Relaxed structures from a DFT study of cyclo[CH2CH2CH2CH2CH] adsorbed on Mo(111)

They can include metastable forms and reference structures, such as a clean host or a free molecule. Learned potentials proposed many of the starting structures, and made any amorphous part.

A slab (C5H9Mo84), relaxed in rev-vdW-DF2 with the first 42 atoms held:
98
Lattice="11.7814 0 0 -5.8907 10.203 0 0 0 27.5" pbc="T T F"
Mo 9.257 0.486 6
Mo 1.683 1.943 6
Mo 5.891 3.401 6
Mo -1.683 4.859 6
Mo 2.525 6.316 6
Mo 6.732 7.774 6
Mo -0.841 9.231 6
Mo 6.732 0.972 6.909
Mo -0.841 2.429 6.909
Mo 3.366 3.887 6.909
Mo 7.574 5.344 6.909
Mo 0 6.802 6.909
Mo 4.208 8.26 6.909
Mo -3.366 9.717 6.909
Mo 0 0 7.818
Mo 4.208 1.458 7.818
Mo 8.415 2.915 7.818
Mo 0.842 4.373 7.818
Mo 5.049 5.83 7.818
Mo -2.525 7.288 7.818
Mo 1.683 8.745 7.818
Mo 9.257 0.486 8.727
Mo 1.683 1.943 8.727
Mo 5.891 3.401 8.727
Mo -1.683 4.859 8.727
Mo 2.525 6.316 8.727
Mo 6.732 7.774 8.727
Mo -0.841 9.231 8.727
Mo 6.732 0.972 9.636
Mo -0.841 2.429 9.636
Mo 3.366 3.887 9.636
Mo 7.574 5.344 9.636
Mo 0 6.802 9.636
Mo 4.208 8.26 9.636
Mo -3.366 9.717 9.636
Mo 0 0 10.545
Mo 4.208 1.458 10.545
Mo 8.415 2.915 10.545
Mo 0.842 4.373 10.545
Mo 5.049 5.83 10.545
Mo -2.525 7.288 10.545
Mo 1.683 8.745 10.545
Mo 9.255 0.484 11.467
Mo 1.683 1.942 11.466
Mo 5.886 3.399 11.464
Mo -1.682 4.858 11.463
Mo 2.523 6.318 11.465
Mo 6.733 7.774 11.464
Mo -0.84 9.233 11.468
Mo 6.723 0.963 12.38
Mo -0.851 2.426 12.405
Mo 3.361 3.881 12.392
Mo 7.574 5.333 12.393
Mo -0.003 6.802 12.396
Mo 4.205 8.257 12.395
Mo -3.364 9.714 12.402
Mo -0.001 0.003 13.29
Mo 4.218 1.45 13.307
Mo 8.398 2.907 13.278
Mo 0.837 4.37 13.287
Mo 5.048 5.834 13.289
Mo -2.537 7.284 13.291
Mo 1.669 8.757 13.3
Mo 5.884 3.395 14.245
Mo 9.24 0.496 14.261
Mo 1.687 1.939 14.282
Mo -1.689 4.857 14.266
Mo 2.512 6.324 14.287
Mo 6.726 7.771 14.288
Mo -0.846 9.239 14.301
Mo -0.859 2.43 15.022
Mo 3.365 3.893 15.015
Mo 7.569 5.307 15.024
Mo -0.019 6.794 15.02
Mo 4.207 8.272 15.021
Mo -3.367 9.712 15.031
Mo 6.745 0.985 15.103
Mo -0.001 -0.001 15.735
Mo 0.835 4.366 15.736
Mo 5.026 5.837 15.734
Mo -2.533 7.276 15.739
Mo 4.122 1.477 15.771
Mo 8.326 2.922 15.836
Mo 1.695 8.655 15.751
H 7.125 0.535 17.266
C 7.266 1.651 17.375
H 9.357 2.576 17.55
H 5.32 2.701 17.639
C 8.586 1.914 18.121
C 6.142 2.252 18.24
H 9.187 1.005 18.277
H 7.019 4.222 18.458
H 5.7 1.481 18.9
C 6.853 3.321 19.079
C 8.199 2.664 19.409
H 8.968 3.382 19.73
H 6.286 3.623 19.971
H 8.067 1.927 20.218

A slab (C5H9Mo84), relaxed in rev-vdW-DF2 with the first 42 atoms held:
98
Lattice="11.7814 0 0 -5.8907 10.203 0 0 0 27.5" pbc="T T F"
Mo 9.257 0.486 6
Mo 1.683 1.943 6
Mo 5.891 3.401 6
Mo -1.683 4.859 6
Mo 2.525 6.316 6
Mo 6.732 7.774 6
Mo -0.841 9.231 6
Mo 6.732 0.972 6.909
Mo -0.841 2.429 6.909
Mo 3.366 3.887 6.909
Mo 7.574 5.344 6.909
Mo 0 6.802 6.909
Mo 4.208 8.26 6.909
Mo -3.366 9.717 6.909
Mo 0 0 7.818
Mo 4.208 1.458 7.818
Mo 8.415 2.915 7.818
Mo 0.842 4.373 7.818
Mo 5.049 5.83 7.818
Mo -2.525 7.288 7.818
Mo 1.683 8.745 7.818
Mo 9.257 0.486 8.727
Mo 1.683 1.943 8.727
Mo 5.891 3.401 8.727
Mo -1.683 4.859 8.727
Mo 2.525 6.316 8.727
Mo 6.732 7.774 8.727
Mo -0.841 9.231 8.727
Mo 6.732 0.972 9.636
Mo -0.841 2.429 9.636
Mo 3.366 3.887 9.636
Mo 7.574 5.344 9.636
Mo 0 6.802 9.636
Mo 4.208 8.26 9.636
Mo -3.366 9.717 9.636
Mo 0 0 10.545
Mo 4.208 1.458 10.545
Mo 8.415 2.915 10.545
Mo 0.842 4.373 10.545
Mo 5.049 5.83 10.545
Mo -2.525 7.288 10.545
Mo 1.683 8.745 10.545
Mo 9.256 0.484 11.465
Mo 1.684 1.942 11.466
Mo 5.89 3.401 11.466
Mo -1.684 4.861 11.466
Mo 2.526 6.318 11.465
Mo 6.731 7.774 11.465
Mo -0.841 9.231 11.465
Mo 4.214 8.253 12.345
Mo 6.731 0.959 12.397
Mo -0.843 2.422 12.392
Mo 3.368 3.884 12.393
Mo 7.568 5.341 12.399
Mo 0.002 6.803 12.399
Mo -3.374 9.712 12.396
Mo 4.204 1.452 13.288
Mo 8.408 2.916 13.292
Mo 0.832 4.373 13.288
Mo 5.041 5.848 13.293
Mo -2.53 7.288 13.295
Mo 1.696 8.741 13.3
Mo 5.873 10.182 13.291
Mo 9.258 0.467 14.254
Mo 1.669 1.931 14.282
Mo 5.883 3.402 14.285
Mo -1.691 4.863 14.287
Mo 2.529 6.326 14.259
Mo 6.704 7.775 14.286
Mo -0.844 9.225 14.289
Mo 6.736 0.951 15.026
Mo -0.853 2.42 15.015
Mo 3.356 3.888 15.012
Mo 7.555 5.351 15.03
Mo 0.011 6.809 15.03
Mo -3.39 9.714 15.027
Mo 4.172 8.254 15.088
Mo 4.2 1.449 15.735
Mo 8.4 2.915 15.735
Mo 0.829 4.359 15.734
Mo -2.525 7.289 15.742
Mo 0.039 0.069 15.787
Mo 5.064 5.736 15.78
Mo 1.657 8.749 15.798
C 3.718 8.354 17.3
H 2.664 8.651 17.644
H 5.693 9.16 17.725
H 10.261 0.215 17.811
H 5.042 6.697 17.815
H 3.287 6.268 17.934
C 4.625 9.362 18.024
C 4.018 7.075 18.099
C 4.534 9.017 19.532
C 4.126 7.518 19.579
H 3.765 9.646 20.004
H 4.845 6.906 20.141
H 3.147 7.397 20.065
H 5.481 9.211 20.055

A slab (C5H9Mo84), relaxed in rev-vdW-DF2 with the first 42 atoms held:
98
Lattice="11.7814 0 0 -5.8907 10.203 0 0 0 27.5" pbc="T T F"
Mo 9.257 0.486 6
Mo 1.683 1.943 6
Mo 5.891 3.401 6
Mo -1.683 4.859 6
Mo 2.525 6.316 6
Mo 6.732 7.774 6
Mo -0.841 9.231 6
Mo 6.732 0.972 6.909
Mo -0.841 2.429 6.909
Mo 3.366 3.887 6.909
Mo 7.574 5.344 6.909
Mo 0 6.802 6.909
Mo 4.208 8.26 6.909
Mo -3.366 9.717 6.909
Mo 0 0 7.818
Mo 4.208 1.458 7.818
Mo 8.415 2.915 7.818
Mo 0.842 4.373 7.818
Mo 5.049 5.83 7.818
Mo -2.525 7.288 7.818
Mo 1.683 8.745 7.818
Mo 9.257 0.486 8.727
Mo 1.683 1.943 8.727
Mo 5.891 3.401 8.727
Mo -1.683 4.859 8.727
Mo 2.525 6.316 8.727
Mo 6.732 7.774 8.727
Mo -0.841 9.231 8.727
Mo 6.732 0.972 9.636
Mo -0.841 2.429 9.636
Mo 3.366 3.887 9.636
Mo 7.574 5.344 9.636
Mo 0 6.802 9.636
Mo 4.208 8.26 9.636
Mo -3.366 9.717 9.636
Mo 0 0 10.545
Mo 4.208 1.458 10.545
Mo 8.415 2.915 10.545
Mo 0.842 4.373 10.545
Mo 5.049 5.83 10.545
Mo -2.525 7.288 10.545
Mo 1.683 8.745 10.545
Mo 9.257 0.485 11.466
Mo 1.682 1.944 11.465
Mo 5.893 3.405 11.463
Mo -1.678 4.861 11.469
Mo 2.522 6.316 11.467
Mo 6.732 7.775 11.463
Mo -0.838 9.231 11.464
Mo 6.733 0.966 12.392
Mo -0.841 2.427 12.395
Mo 3.364 3.885 12.395
Mo 7.58 5.347 12.406
Mo 0.007 6.797 12.38
Mo 4.2 8.256 12.396
Mo -3.366 9.706 12.393
Mo 4.197 1.458 13.289
Mo 8.406 2.919 13.288
Mo 0.839 4.383 13.301
Mo 5.047 5.833 13.29
Mo -2.516 7.292 13.285
Mo 1.671 8.729 13.302
Mo 5.889 10.2 13.288
Mo -0.846 9.225 14.247
Mo 9.245 0.48 14.287
Mo 1.671 1.948 14.287
Mo 5.883 3.403 14.275
Mo -1.684 4.872 14.266
Mo 2.509 6.318 14.3
Mo 6.721 7.771 14.269
Mo 6.713 0.968 15.013
Mo -0.86 2.432 15.018
Mo 3.373 3.889 15.022
Mo 7.58 5.353 15.027
Mo 4.2 8.259 15.026
Mo -3.36 9.689 15.022
Mo -0.03 6.801 15.102
Mo 4.193 1.462 15.734
Mo 8.402 2.905 15.732
Mo 5.047 5.829 15.742
Mo 5.88 10.197 15.734
Mo 0.874 4.284 15.751
Mo -2.482 7.33 15.834
Mo 1.725 8.806 15.767
H -0.029 6.234 17.304
C -0.858 6.999 17.358
H -3.052 6.343 17.574
H -0.873 9.118 17.922
C -2.036 6.351 18.121
H 0.712 8.343 18.131
C -0.385 8.177 18.228
H -1.874 5.273 18.278
H -2.936 7.958 19.29
C -2.187 7.162 19.429
C -0.804 7.791 19.653
H -0.108 7.038 20.059
H -2.523 6.53 20.263
H -0.828 8.644 20.348

A slab (C5H9Mo84), relaxed in rev-vdW-DF2 with the first 42 atoms held:
98
Lattice="11.7814 0 0 -5.8907 10.203 0 0 0 27.5" pbc="T T F"
Mo 9.257 0.486 6
Mo 1.683 1.943 6
Mo 5.891 3.401 6
Mo -1.683 4.859 6
Mo 2.525 6.316 6
Mo 6.732 7.774 6
Mo -0.841 9.231 6
Mo 6.732 0.972 6.909
Mo -0.841 2.429 6.909
Mo 3.366 3.887 6.909
Mo 7.574 5.344 6.909
Mo 0 6.802 6.909
Mo 4.208 8.26 6.909
Mo -3.366 9.717 6.909
Mo 0 0 7.818
Mo 4.208 1.458 7.818
Mo 8.415 2.915 7.818
Mo 0.842 4.373 7.818
Mo 5.049 5.83 7.818
Mo -2.525 7.288 7.818
Mo 1.683 8.745 7.818
Mo 9.257 0.486 8.727
Mo 1.683 1.943 8.727
Mo 5.891 3.401 8.727
Mo -1.683 4.859 8.727
Mo 2.525 6.316 8.727
Mo 6.732 7.774 8.727
Mo -0.841 9.231 8.727
Mo 6.732 0.972 9.636
Mo -0.841 2.429 9.636
Mo 3.366 3.887 9.636
Mo 7.574 5.344 9.636
Mo 0 6.802 9.636
Mo 4.208 8.26 9.636
Mo -3.366 9.717 9.636
Mo 0 0 10.545
Mo 4.208 1.458 10.545
Mo 8.415 2.915 10.545
Mo 0.842 4.373 10.545
Mo 5.049 5.83 10.545
Mo -2.525 7.288 10.545
Mo 1.683 8.745 10.545
Mo 9.259 0.486 11.464
Mo 1.682 1.945 11.466
Mo 5.892 3.399 11.463
Mo -1.682 4.861 11.469
Mo 2.523 6.314 11.464
Mo 6.732 7.775 11.464
Mo -0.843 9.226 11.468
Mo 6.734 0.957 12.406
Mo -0.84 2.43 12.398
Mo 3.363 3.881 12.393
Mo 7.576 5.34 12.397
Mo -0.007 6.79 12.381
Mo 4.2 8.258 12.393
Mo -3.366 9.711 12.395
Mo 4.209 1.458 13.289
Mo 8.411 2.911 13.29
Mo 0.828 4.387 13.302
Mo 5.049 5.833 13.288
Mo -2.519 7.279 13.303
Mo 1.676 8.73 13.284
Mo 5.886 10.2 13.287
Mo 9.252 0.487 14.27
Mo 1.675 1.947 14.289
Mo 5.886 3.397 14.276
Mo -1.682 4.863 14.306
Mo 2.514 6.313 14.25
Mo 6.735 7.774 14.286
Mo -0.838 9.217 14.262
Mo 6.731 0.953 15.025
Mo -0.846 2.425 15.025
Mo 3.367 3.896 15.015
Mo 7.563 5.329 15.023
Mo 4.175 8.259 15.02
Mo -3.36 9.723 15.019
Mo 0.01 6.818 15.105
Mo 4.195 1.46 15.733
Mo 8.407 2.907 15.74
Mo 5.052 5.829 15.735
Mo 5.881 10.198 15.735
Mo 0.864 4.293 15.767
Mo -2.625 7.291 15.753
Mo 1.688 8.678 15.832
H -0.48 7.106 17.315
C 0.596 7.44 17.364
H 1.119 9.672 17.566
H 2.44 6.39 17.917
H 0.974 5.413 18.149
C 0.63 8.787 18.123
C 1.384 6.444 18.235
H -0.384 9.182 18.292
H 2.489 8.767 19.264
C 1.425 8.521 19.42
C 1.278 7.011 19.657
H 0.283 6.789 20.076
H 2.036 6.608 20.345
H 1.062 9.135 20.256

A slab (C5H9Mo84), relaxed in rev-vdW-DF2 with the first 42 atoms held:
98
Lattice="11.7814 0 0 -5.8907 10.203 0 0 0 27.5" pbc="T T F"
Mo 9.257 0.486 6
Mo 1.683 1.943 6
Mo 5.891 3.401 6
Mo -1.683 4.859 6
Mo 2.525 6.316 6
Mo 6.732 7.774 6
Mo -0.841 9.231 6
Mo 6.732 0.972 6.909
Mo -0.841 2.429 6.909
Mo 3.366 3.887 6.909
Mo 7.574 5.344 6.909
Mo 0 6.802 6.909
Mo 4.208 8.26 6.909
Mo -3.366 9.717 6.909
Mo 0 0 7.818
Mo 4.208 1.458 7.818
Mo 8.415 2.915 7.818
Mo 0.842 4.373 7.818
Mo 5.049 5.83 7.818
Mo -2.525 7.288 7.818
Mo 1.683 8.745 7.818
Mo 9.257 0.486 8.727
Mo 1.683 1.943 8.727
Mo 5.891 3.401 8.727
Mo -1.683 4.859 8.727
Mo 2.525 6.316 8.727
Mo 6.732 7.774 8.727
Mo -0.841 9.231 8.727
Mo 6.732 0.972 9.636
Mo -0.841 2.429 9.636
Mo 3.366 3.887 9.636
Mo 7.574 5.344 9.636
Mo 0 6.802 9.636
Mo 4.208 8.26 9.636
Mo -3.366 9.717 9.636
Mo 0 0 10.545
Mo 4.208 1.458 10.545
Mo 8.415 2.915 10.545
Mo 0.842 4.373 10.545
Mo 5.049 5.83 10.545
Mo -2.525 7.288 10.545
Mo 1.683 8.745 10.545
Mo 9.257 0.488 11.469
Mo 1.681 1.944 11.464
Mo 5.892 3.401 11.468
Mo -1.685 4.856 11.466
Mo 2.526 6.315 11.464
Mo 6.73 7.777 11.468
Mo -0.843 9.231 11.465
Mo -0.849 2.419 12.345
Mo 6.734 0.97 12.401
Mo 3.359 3.885 12.396
Mo 7.573 5.335 12.395
Mo -0.001 6.789 12.393
Mo 4.208 8.262 12.398
Mo -3.372 9.714 12.394
Mo 11.763 0.024 13.299
Mo 4.205 1.456 13.292
Mo 8.432 2.905 13.301
Mo 0.823 4.352 13.297
Mo 5.048 5.83 13.29
Mo -2.532 7.29 13.294
Mo 1.675 8.741 13.289
Mo -1.691 4.84 14.249
Mo 9.259 0.498 14.273
Mo 1.663 1.94 14.251
Mo 5.899 3.395 14.284
Mo 2.515 6.308 14.274
Mo 6.712 7.793 14.281
Mo -0.849 9.22 14.279
Mo 6.732 0.967 15.025
Mo 3.346 3.885 15.021
Mo 7.572 5.342 15.021
Mo -0.007 6.775 15.022
Mo 4.201 8.266 15.022
Mo -3.38 9.724 15.025
Mo -0.827 2.453 15.102
Mo 4.209 1.452 15.737
Mo 5.035 5.827 15.738
Mo -2.547 7.289 15.736
Mo 1.664 8.718 15.733
Mo 8.348 2.924 15.803
Mo 0.862 4.407 15.791
Mo 5.901 10.146 15.801
C -0.48 2.88 17.322
H 9.328 3.929 17.528
H 10.314 0.022 17.592
H 0.832 1.076 17.552
H 8.615 1.49 17.569
H 0.24 3.717 17.617
C 0.009 1.631 18.079
C -1.794 3.191 18.064
C 10.519 0.805 18.367
C 9.349 1.818 18.354
H 0.489 1.908 19.038
H -1.599 3.711 19.023
H 10.597 0.254 19.314
H 8.774 1.823 19.29
